Relaxed structures: P63/mmc Cr2AlC(0001) on P63/mmc Zn(0001)

12 cells of Cr2AlC(0001) on 13 of Zn(0001), with [01-10] along [7-5-20]; the film is strained by −3.2% and −3.2% in the plane and +1.5% along its normal. The learned potential PET-MAD placed the film on the substrate, for up to three pairs of terminations. DFT then relaxed up to 6 Å on each side of the interface, with the rest of the substrate held and the rest of the film rigid, and the same atoms of each slab alone.

The interface (24 Al, 24 C, 48 Cr and 65 Zn atoms), relaxed in r2SCAN+rVV10:
161
Lattice="-2.6277 9.1028 0 -6.5694 -6.8271 0 0 0 35.84" pbc="T T F"
Zn -6.577 -3.793 6.852
Zn -3.949 -3.793 6.852
Zn -7.891 -1.517 6.852
Zn -5.263 -1.517 6.852
Zn -2.636 -1.517 6.852
Zn -6.577 0.759 6.852
Zn -3.95 0.759 6.852
Zn -1.322 0.759 6.852
Zn -7.891 3.034 6.852
Zn -5.263 3.034 6.852
Zn -2.636 3.034 6.852
Zn -3.949 5.31 6.852
Zn -2.636 7.586 6.852
Zn -6.574 -5.311 9.23
Zn -5.26 -3.035 9.23
Zn -6.574 -0.759 9.23
Zn -3.947 -0.759 9.23
Zn -1.319 -0.759 9.23
Zn -7.888 1.516 9.23
Zn -5.26 1.516 9.23
Zn -2.633 1.516 9.23
Zn -6.574 3.792 9.23
Zn -3.947 3.792 9.23
Zn -1.319 3.792 9.23
Zn -5.26 6.068 9.23
Zn -2.633 6.068 9.23
Zn -6.569 -3.793 11.526
Zn -3.942 -3.793 11.526
Zn -7.883 -1.517 11.526
Zn -5.255 -1.517 11.526
Zn -2.628 -1.517 11.526
Zn -6.569 0.759 11.526
Zn -3.942 0.759 11.526
Zn -1.314 0.759 11.526
Zn -7.883 3.034 11.526
Zn -5.255 3.034 11.526
Zn -2.628 3.034 11.526
Zn -3.942 5.31 11.526
Zn -2.628 7.586 11.526
Zn -6.502 -5.296 13.746
Zn -1.327 -0.762 13.716
Zn -5.236 -2.985 13.813
Zn -6.628 -0.767 13.815
Zn -3.994 -0.681 13.757
Zn -7.938 1.481 13.778
Zn -5.311 1.544 13.797
Zn -2.597 1.507 13.766
Zn -6.545 3.829 13.798
Zn -3.944 3.758 13.793
Zn -1.292 3.751 13.813
Zn -2.67 5.988 13.755
Zn -5.27 6.12 13.775
Zn -0.934 0.676 15.944
Zn -2.732 -1.152 15.96
Zn -3.902 0.991 16.049
Zn -4.142 5.239 16.047
Zn -2.851 7.3 15.954
Zn -6.381 -3.831 16.094
Zn -3.937 -3.594 16.079
Zn -7.96 -1.668 16.093
Zn -5.298 -1.365 16.095
Zn -6.73 0.637 16.077
Zn -7.703 2.863 16.052
Zn -2.411 2.921 16.081
Zn -5.248 3.046 16.103
Cr -5.709 -5.274 18.226
Cr -5.031 -2.684 18.243
Cr -2.359 -1.958 18.214
Cr -6.95 -0.761 18.241
Cr -4.361 -0.06 18.226
Cr -1.789 0.767 18.211
Cr -6.32 1.915 18.218
Cr -3.718 2.643 18.218
Cr -1.084 3.441 18.242
Cr -5.647 4.539 18.219
Cr -2.986 5.332 18.221
Cr -2.339 8.018 18.209
C -6.123 -3.787 19.341
C -3.476 -3.049 19.304
C -5.449 -1.156 19.341
C -2.823 -0.409 19.282
C -0.216 0.396 19.282
C -7.41 0.768 19.305
C -4.794 1.498 19.293
C -2.178 2.278 19.303
C -6.773 3.421 19.291
C -4.118 4.177 19.289
C -1.495 4.942 19.34
C -3.451 6.839 19.281
Cr -4.569 -4.18 20.421
Cr -3.905 -1.536 20.42
Cr -1.288 -0.76 20.392
Cr -5.884 0.383 20.422
Cr -3.27 1.124 20.411
Cr -0.652 1.892 20.42
Cr -7.861 2.292 20.412
Cr -5.229 3.033 20.41
Cr -2.61 3.793 20.421
Cr -4.557 5.683 20.41
Cr -1.939 6.467 20.42
Cr -6.546 -2.277 20.451
Al -5.67 -5.309 22.515
Al -5.005 -2.659 22.523
Al -2.376 -1.899 22.513
Al -6.982 -0.754 22.523
Al -4.354 -0.006 22.515
Al -1.73 0.751 22.513
Al -6.328 1.9 22.511
Al -3.699 2.649 22.511
Al -1.074 3.409 22.523
Al -5.662 4.551 22.51
Al -3.037 5.311 22.515
Al -2.386 7.971 22.513
Cr -4.575 -4.173 24.616
Cr -6.546 -2.276 24.616
Cr -3.919 -1.518 24.616
Cr -1.291 -0.759 24.616
Cr -5.889 0.379 24.616
Cr -3.262 1.137 24.616
Cr -0.634 1.896 24.616
Cr -7.86 2.275 24.616
Cr -5.232 3.034 24.616
Cr -2.605 3.792 24.616
Cr -4.575 5.689 24.616
Cr -1.948 6.447 24.616
C -6.108 -3.792 25.726
C -3.48 -3.034 25.726
C -5.451 -1.137 25.726
C -2.824 -0.379 25.726
C -0.196 0.38 25.726
C -7.422 0.759 25.726
C -4.794 1.518 25.726
C -2.167 2.276 25.726
C -6.765 3.414 25.726
C -4.138 4.173 25.726
C -1.51 4.931 25.726
C -3.481 6.828 25.726
Cr -5.67 -5.311 26.818
Cr -5.013 -2.655 26.818
Cr -2.385 -1.897 26.818
Cr -6.984 -0.759 26.818
Cr -4.356 -0.001 26.818
Cr -1.728 0.758 26.818
Cr -6.327 1.896 26.818
Cr -3.699 2.654 26.818
Cr -1.071 3.413 26.818
Cr -5.67 4.551 26.818
Cr -3.042 5.309 26.818
Cr -2.385 7.964 26.818
Al -4.575 -4.175 28.997
Al -6.546 -2.279 28.997
Al -3.918 -1.52 28.997
Al -1.29 -0.761 28.997
Al -5.889 0.376 28.997
Al -3.261 1.135 28.997
Al -0.633 1.893 28.997
Al -7.86 2.273 28.997
Al -5.232 3.031 28.997
Al -2.604 3.79 28.997
Al -4.575 5.686 28.997
Al -1.947 6.445 28.997

The strained slab of P63/mmc Cr2AlC(0001) alone (24 Al, 24 C and 48 Cr atoms), relaxed in r2SCAN+rVV10:
96
Lattice="-2.6277 9.1028 0 -6.5694 -6.8271 0 0 0 24" pbc="T T F"
Cr -5.668 -5.32 6.639
Cr -5.011 -2.665 6.639
Cr -2.383 -1.907 6.639
Cr -6.981 -0.769 6.639
Cr -4.354 -0.01 6.639
Cr -1.726 0.748 6.639
Cr -6.324 1.886 6.639
Cr -3.697 2.645 6.639
Cr -1.069 3.403 6.639
Cr -5.668 4.541 6.639
Cr -3.04 5.3 6.639
Cr -2.383 7.955 6.639
C -6.109 -3.802 7.69
C -3.481 -3.044 7.69
C -5.452 -1.147 7.69
C -2.824 -0.389 7.69
C -0.197 0.37 7.69
C -7.423 0.749 7.69
C -4.795 1.508 7.69
C -2.167 2.266 7.69
C -6.766 3.404 7.69
C -4.138 4.163 7.69
C -1.511 4.921 7.69
C -3.481 6.818 7.69
Cr -4.58 -4.181 8.816
Cr -6.55 -2.284 8.816
Cr -3.923 -1.526 8.816
Cr -1.295 -0.767 8.816
Cr -5.894 0.371 8.816
Cr -3.266 1.129 8.816
Cr -0.638 1.888 8.816
Cr -7.864 2.267 8.816
Cr -5.237 3.026 8.816
Cr -2.609 3.784 8.816
Cr -4.58 5.681 8.816
Cr -1.952 6.439 8.816
Al -5.668 -5.32 10.917
Al -5.011 -2.665 10.917
Al -2.383 -1.907 10.917
Al -6.982 -0.769 10.917
Al -4.354 -0.01 10.917
Al -1.726 0.748 10.917
Al -6.325 1.886 10.917
Al -3.697 2.645 10.917
Al -1.069 3.403 10.917
Al -5.668 4.541 10.917
Al -3.04 5.3 10.917
Al -2.383 7.955 10.917
Cr -4.575 -4.182 13.017
Cr -6.546 -2.285 13.017
Cr -3.918 -1.527 13.017
Cr -1.291 -0.768 13.017
Cr -5.889 0.37 13.017
Cr -3.261 1.128 13.017
Cr -0.634 1.887 13.017
Cr -7.86 2.266 13.017
Cr -5.232 3.025 13.017
Cr -2.604 3.783 13.017
Cr -4.575 5.68 13.017
Cr -1.948 6.438 13.017
C -6.108 -3.802 14.127
C -3.48 -3.043 14.127
C -5.451 -1.147 14.127
C -2.823 -0.388 14.127
C -0.196 0.37 14.127
C -7.422 0.75 14.127
C -4.794 1.508 14.127
C -2.166 2.267 14.127
C -6.765 3.405 14.127
C -4.137 4.163 14.127
C -1.509 4.922 14.127
C -3.48 6.818 14.127
Cr -5.67 -5.32 15.218
Cr -5.013 -2.665 15.218
Cr -2.385 -1.906 15.218
Cr -6.984 -0.768 15.218
Cr -4.356 -0.01 15.218
Cr -1.728 0.749 15.218
Cr -6.327 1.887 15.218
Cr -3.699 2.645 15.218
Cr -1.071 3.404 15.218
Cr -5.67 4.542 15.218
Cr -3.042 5.3 15.218
Cr -2.385 7.955 15.218
Al -4.575 -4.184 17.397
Al -6.545 -2.288 17.397
Al -3.918 -1.529 17.397
Al -1.29 -0.771 17.397
Al -5.889 0.367 17.397
Al -3.261 1.126 17.397
Al -0.633 1.884 17.397
Al -7.859 2.264 17.397
Al -5.232 3.022 17.397
Al -2.604 3.781 17.397
Al -4.575 5.677 17.397
Al -1.947 6.436 17.397
